Relaxed point defects in CaNa9Zr24N36 (P2)

Each is one defect in a periodic cell, named by the atoms that it adds and removes. Nearby atoms may have rearranged, and its site needn't be the most stable one. Unless it was free, the lattice is the bulk crystal's, which may come from another functional.

One interstitial H atom (CaHN36Na9Zr24), relaxed in r2SCAN with the lattice free:
71
Lattice="0.0096 0.0208 -8.3529 0.0063 -9.8367 0.0243 -11.3705 -0.0135 8.356" pbc="T T T"
N -1.848 -4.884 -6.572
N -1.89 -1.623 -6.585
N -1.87 -8.216 -6.516
Zr -0.976 -6.566 -5.574
Zr -0.961 -3.244 -5.579
Zr -0.94 0.013 -5.59
N 0.01 -8.186 -4.154
N -2.813 -6.532 -4.159
N -2.82 -3.26 -4.173
N 0.001 -1.636 -4.172
N -2.837 -0.007 -4.167
Zr -4.744 -3.264 -2.756
Zr -4.722 -9.819 -2.734
Zr -7.568 -8.173 -2.683
Zr -1.883 -8.171 -2.682
Zr -4.706 -6.544 -2.713
Zr -7.576 -4.91 -2.682
Zr -1.91 -4.912 -2.735
Zr -7.584 -1.615 -2.739
Zr -1.908 -1.622 -2.721
N -3.79 -8.207 -1.796
N -6.587 -6.533 -1.773
N -0.89 -6.513 -1.75
N -3.798 -4.868 -1.814
N -6.633 -3.256 -1.757
N -3.791 -1.625 -1.772
N -6.623 -9.821 -1.748
N -0.946 -9.82 -1.736
N -0.936 -3.296 -1.708
Na -8.511 -9.716 0.017
Na -2.848 -9.728 0.026
Na -0.002 -8.205 0.024
Na -5.665 -8.111 0.026
Na -5.568 -4.979 -0.002
Ca -0.011 -4.988 0.021
Na -2.883 -3.309 -0.001
Na -8.495 -3.214 -0.006
Na -5.679 -1.622 -0.008
Na -0.015 -1.587 0.004
H -7.871 -5.44 0.878
N -7.574 -4.918 1.71
N -10.436 -3.319 1.736
N -7.561 -8.211 1.839
N -4.767 -6.574 1.839
N -10.461 -6.518 1.791
N -4.737 -3.296 1.766
N -7.58 -1.657 1.764
N -10.411 0.001 1.761
N -4.734 -0.007 1.761
Zr -9.465 -8.184 2.735
Zr -3.777 -8.207 2.742
Zr -3.779 -4.94 2.717
Zr -9.465 -1.638 2.729
Zr -3.782 -1.638 2.733
Zr -6.636 -0.015 2.745
Zr -6.602 -6.626 2.829
Zr -9.544 -4.919 2.827
Zr -6.606 -3.269 2.766
N -5.703 -1.666 4.143
N -5.691 -8.203 4.19
N -8.535 -6.549 4.202
N -11.342 -4.898 4.186
N -5.716 -4.907 4.165
N -8.534 -3.299 4.162
N -8.539 -0.026 4.159
Zr -10.417 -9.841 5.613
Zr -10.387 -6.582 5.631
Zr -10.427 -3.271 5.615
N -9.478 -8.23 6.566
N -9.515 -4.89 6.624
N -9.471 -1.637 6.584
